Relaxed surfaces of Sc2PdGa8 (P4/mmm)

Miller indices refer to the conventional cell with roughly a = 4.2 Å, c = 10.7 Å. A slab's termination, or an adsorbate's site, needn't be the most stable one. Unless it was free, the lattice is the bulk crystal's, which may come from another functional.

A (113) slab (40 Ga, 5 Pd and 10 Sc atoms), relaxed in r2SCAN:
55
Lattice="5.9144 0 0 2.9572 13.92 0 0 0 24.4719" pbc="T T F"
Ga 1.411 0.116 7.251
Ga 4.503 0.116 7.251
Ga 2.957 2.513 7.429
Ga 1.548 4.982 7.573
Ga 4.366 4.982 7.573
Ga 4.422 9.992 7.628
Ga 7.407 9.992 7.628
Sc 5.914 2.534 7.698
Ga 5.914 7.538 7.676
Pd 5.914 12.068 7.656
Sc 2.957 7.507 7.9
Ga 4.401 12.153 9.595
Ga 7.428 12.153 9.595
Ga 5.914 0.619 9.767
Sc 2.957 0.681 9.896
Ga 1.539 3.178 9.962
Ga 4.375 3.178 9.962
Pd 2.957 10.116 9.961
Ga 2.957 5.684 10.112
Ga 4.514 8.137 10.098
Ga 7.314 8.137 10.098
Sc 5.914 5.604 10.181
Ga 4.425 10.291 11.986
Ga 7.404 10.291 11.986
Ga 5.914 12.693 12.01
Sc 2.957 12.736 12.066
Ga 1.479 1.306 12.236
Ga 4.436 1.306 12.236
Pd 5.914 8.266 12.236
Sc 2.957 3.796 12.406
Ga 5.914 3.839 12.462
Ga 1.49 6.241 12.486
Ga 4.425 6.241 12.486
Sc 5.914 10.928 14.291
Ga 4.514 8.395 14.374
Ga 7.314 8.395 14.374
Ga 2.957 10.847 14.36
Pd 2.957 6.415 14.511
Ga 4.375 13.353 14.51
Ga 7.453 13.353 14.51
Sc 5.914 1.931 14.576
Ga 2.957 1.992 14.705
Ga 1.514 4.378 14.877
Ga 4.401 4.378 14.877
Sc 2.957 9.024 16.572
Sc 2.957 0.078 16.774
Pd 5.914 4.464 16.816
Ga 1.492 6.539 16.844
Ga 4.422 6.539 16.844
Ga 5.914 8.994 16.795
Ga 4.366 11.549 16.899
Ga 7.462 11.549 16.899
Ga 5.914 0.099 17.043
Ga 1.546 2.496 17.22
Ga 4.368 2.496 17.22

A (112) slab (64 Ga, 8 Pd and 16 Sc atoms), relaxed in r2SCAN:
88
Lattice="11.8288 0 0 0 12.2491 0 0 0 25.2586" pbc="T T F"
Pd 0 11.953 7.614
Ga 1.498 10.015 7.821
Ga 10.33 10.015 7.821
Ga 4.618 10.039 8.036
Ga 7.211 10.039 8.036
Ga 5.914 7.611 8.284
Ga 0 7.668 8.27
Sc 2.959 7.734 8.545
Sc 8.87 7.734 8.545
Ga 1.532 5.264 8.691
Ga 4.376 5.267 8.713
Ga 7.453 5.267 8.713
Ga 10.297 5.264 8.691
Ga 3 2.895 8.897
Ga 8.829 2.895 8.897
Ga 4.558 0.513 9.127
Ga 7.27 0.513 9.127
Sc 0 2.893 9.114
Ga 1.599 0.598 9.213
Ga 10.23 0.598 9.213
Sc 5.914 2.929 9.209
Pd 3.052 10.884 9.906
Pd 8.777 10.884 9.906
Ga 1.438 8.925 10.516
Ga 10.391 8.925 10.516
Ga 4.498 8.848 10.613
Ga 7.331 8.848 10.613
Sc 0 6.431 11.12
Ga 2.958 6.495 11.076
Ga 8.871 6.495 11.076
Sc 5.914 6.395 11.227
Ga 1.529 3.974 11.274
Ga 4.38 3.979 11.316
Ga 7.449 3.979 11.316
Ga 10.3 3.974 11.274
Ga 0 1.456 11.506
Ga 5.914 1.475 11.61
Sc 2.969 1.489 11.701
Sc 8.86 1.489 11.701
Ga 1.503 11.342 11.867
Ga 10.326 11.342 11.867
Ga 4.453 11.329 11.952
Ga 7.376 11.329 11.952
Pd 0 9.414 12.569
Pd 5.914 9.372 12.689
Ga 1.462 7.458 13.307
Ga 10.367 7.458 13.307
Ga 4.412 7.444 13.392
Ga 7.417 7.444 13.392
Sc 2.945 5.048 13.558
Sc 8.884 5.048 13.558
Ga 0 5.063 13.648
Ga 5.914 5.081 13.753
Ga 1.534 2.559 13.942
Ga 10.295 2.559 13.942
Sc 0 0.143 14.031
Ga 4.386 2.563 13.985
Ga 7.443 2.563 13.985
Sc 5.914 0.107 14.138
Ga 2.957 0.042 14.182
Ga 8.872 0.042 14.182
Ga 1.417 9.939 14.646
Ga 10.412 9.939 14.646
Ga 4.476 9.862 14.743
Ga 7.353 9.862 14.743
Pd 2.862 7.903 15.353
Pd 8.967 7.903 15.353
Sc 0 3.609 16.05
Ga 4.315 5.939 16.045
Ga 7.514 5.939 16.045
Sc 5.914 3.644 16.145
Ga 1.356 6.025 16.131
Ga 10.473 6.025 16.131
Ga 2.915 3.642 16.361
Ga 8.914 3.642 16.361
Ga 1.538 1.271 16.546
Ga 10.29 1.271 16.546
Ga 4.382 1.274 16.568
Ga 7.447 1.274 16.568
Sc 2.956 11.052 16.713
Sc 8.873 11.052 16.713
Ga 5.914 11.118 16.988
Ga 0 11.175 16.975
Ga 1.296 8.748 17.223
Ga 10.532 8.748 17.223
Ga 4.416 8.771 17.438
Ga 7.413 8.771 17.438
Pd 5.914 6.834 17.645

A (100) slab (24 Ga, 3 Pd and 6 Sc atoms), relaxed in r2SCAN with the first 11 atoms held:
33
Lattice="4.1821 0 0 0 10.7266 0 0 0 25.3553" pbc="T T F"
Ga 0 1.429 11.632
Ga 2.091 3.314 11.632
Ga 0 5.363 11.632
Ga 2.091 7.413 11.632
Ga 0 9.297 11.632
Pd 0 0 13.723
Ga 2.091 1.429 13.723
Sc 0 3.39 13.723
Ga 2.091 5.363 13.723
Sc 0 7.337 13.723
Ga 2.091 9.297 13.723
Ga 0 1.376 7.207
Ga 0 9.35 7.207
Ga 2.091 3.245 7.401
Ga 0 5.363 7.435
Ga 2.091 7.482 7.401
Ga 2.091 1.418 9.434
Ga 2.091 9.309 9.434
Pd 0 0 9.532
Ga 2.091 5.363 9.469
Sc 0 3.361 9.63
Sc 0 7.366 9.63
Ga 2.091 3.295 15.831
Ga 0 5.363 15.788
Ga 2.091 7.432 15.831
Ga 0 1.406 15.856
Ga 0 9.32 15.856
Sc 0 3.367 17.793
Ga 2.091 5.363 17.783
Sc 0 7.36 17.793
Pd 0 0 17.905
Ga 2.091 1.429 18.12
Ga 2.091 9.298 18.12

A (101) slab (48 Ga, 6 Pd and 12 Sc atoms), relaxed in r2SCAN:
66
Lattice="8.3643 0 0 0 11.513 0 0 0 26.5894" pbc="T T F"
Ga 2.091 4.831 7.769
Ga 4.219 0.643 7.857
Ga 8.327 0.643 7.857
Sc 0.13 6.806 8.346
Sc 4.052 6.806 8.346
Ga 2.091 2.261 8.617
Ga 6.273 8.659 8.587
Ga 2.091 8.795 8.551
Ga 6.273 2.263 8.707
Ga 4.261 4.03 9.17
Ga 8.286 4.03 9.17
Pd 4.206 9.969 9.271
Pd 8.341 9.969 9.271
Ga 2.091 11.337 9.76
Ga 6.273 11.327 9.836
Ga 6.273 6.097 10.045
Ga 2.091 6.212 10.254
Sc 4.194 1.592 10.776
Sc 8.352 1.592 10.776
Ga 4.211 7.929 10.811
Ga 8.335 7.929 10.811
Ga 2.091 3.539 11.139
Ga 6.273 3.472 11.357
Ga 0.004 10.514 11.771
Ga 4.178 10.514 11.771
Sc 4.203 5.312 12.081
Sc 8.344 5.312 12.081
Ga 2.091 0.759 12.51
Ga 6.273 0.773 12.552
Ga 6.273 7.147 12.707
Ga 2.091 7.127 12.812
Ga 0 2.718 13.295
Ga 4.182 2.718 13.295
Pd 0 8.475 13.295
Pd 4.182 8.475 13.295
Ga 6.273 9.822 13.777
Ga 2.091 9.802 13.883
Ga 2.091 4.663 14.038
Ga 6.273 4.678 14.079
Sc 0.021 0.125 14.508
Sc 4.161 0.125 14.508
Ga 4.186 6.436 14.818
Ga 8.36 6.436 14.818
Ga 2.091 1.964 15.232
Ga 6.273 1.898 15.45
Sc 0.012 3.844 15.813
Sc 4.17 3.844 15.813
Ga 0.029 9.02 15.778
Ga 4.153 9.02 15.778
Ga 6.273 10.738 16.336
Ga 2.091 10.852 16.545
Ga 2.091 5.623 16.753
Ga 6.273 5.613 16.829
Pd 0.023 6.981 17.318
Pd 4.159 6.981 17.318
Ga 0.079 1.406 17.42
Ga 4.104 1.406 17.42
Ga 2.091 3.174 17.883
Ga 6.273 3.176 17.973
Ga 6.273 8.155 18.038
Ga 2.091 8.29 18.003
Sc 4.313 10.144 18.243
Sc 8.234 10.144 18.243
Ga 0.037 4.793 18.733
Ga 4.145 4.793 18.733
Ga 6.273 0.605 18.82
